Sr2La2O2Te3 (C2/m)

This crystal was derived from Sr2Bi2O2Te3 (C2/m; itself a constructed crystal) by replacing Bi by La.

We optimised the atoms and lattice with plane-wave r2SCAN in our DFT code, keeping the symmetry. For comparison we relaxed it with the hybrid HSE06 (our DFT code), PBEsol (our DFT code) and the machine-learned potential SevenNet-l3i5.

Computing times, on virtual CPUs of a shared AMD EPYC server
Method | k-points | One run
r2SCAN (our DFT code) | 6×6×6 | 2.1 min on 1 CPU
PBEsol (our DFT code) | 6×6×6 | 1.7 min on 1 CPU
r2SCAN+D4 (our DFT code) | 6×6×6 | 73 s on 1 CPU
MS0 (VASP) | 6×6×6 | not given
HSE06 (our DFT code) | 4×4×4 | 87 s on 2 CPUs
HISS (our DFT code) | 4×4×4 | 73 s on 2 CPUs
SevenNet-l3i5 | n/a | under 1 s on 1 CPU
One run is the wall time to compute the 9-atom cell from scratch, at fixed geometry with those k-points, plus any analysis of its bands, orbitals and charges, which differs between methods. Semilocal runs correct the energies, forces and stresses of HSE06 (our DFT code) and HISS (our DFT code) for a coarse k-mesh, and a single run's time leaves them out.

Spin-orbit coupling is left out of the properties listed below, though the crystal holds Te. The HSE06 k-mesh is coarse, which can put its gap about 0.05 eV off.

The crystal is monoclinic (C2/m). Its primitive cell in extended XYZ format, in Å:
9
Lattice="0 -4.4484 0 -7.228 2.2242 0.0235 -2.129 2.2242 -8.3516" pbc="T T T"
O -0.947 -2.224 -2.983
O -8.41 2.224 -5.345
Sr -2.48 -2.224 -4.926
Sr -6.877 2.224 -3.402
Te 0 0 0
Te -5.26 0 -6.084
Te -4.097 0 -2.244
La -2.033 -2.224 -1.156
La -7.324 2.224 -7.172

Sr has 3 O at 2.47 to 2.61 and 1 Te at 3.44 Å; La has 1 O at 2.13 and 4 Te at 3.22 to 3.23 Å.

Property | r2SCAN | HSE06 | PBEsol | SevenNet-l3i5
Band gap (eV) | 1.41 | 1.67 | 0.92 | n/a
Formation energy (eV/atom) | −2.521 | −2.416 | −2.253 | −2.278
Volume per atom (Å³) | 29.86 | 29.77 | 28.49 | 30.05
Mean static permittivity | 16.2 | n/a | n/a | n/a
Bulk modulus (GPa) | n/a | 37 | 40 | 37
Harmonic-mean electron mass (m_e) | 0.525 | n/a | 0.459 | n/a

In r2SCAN the gap is indirect; the valence edge is mainly Te p; the conduction edge is mainly La d.

At 0 K, r2SCAN finds no imaginary vibration at the zone centre.